Relaxed structures: Hg2SiTe4

The Si and Hg atoms of Hg2SiTe4 were arranged in different patterns on the sites that they share. All patterns used one cell of 14 atoms with 6 of these sites, and the atoms and the lattice relaxed.

Hg2SiTe4 (C2), relaxed in PBEsol (VASP):
{"group": "C2", "cell": {"a": 8.562, "b": 12.0, "c": 6.052, "beta": 134.94}, "sites": [["Hg", "2a", 0, 0.0002, 0], ["Hg", "2b", 0, 0.7504, 0.5], ["Si", "2a", 0, 0.4998, 0], ["Te", "4c", 0.1908, 0.3662, 0.4547], ["Te", "4c", 0.2371, 0.1336, 0.9281]]}
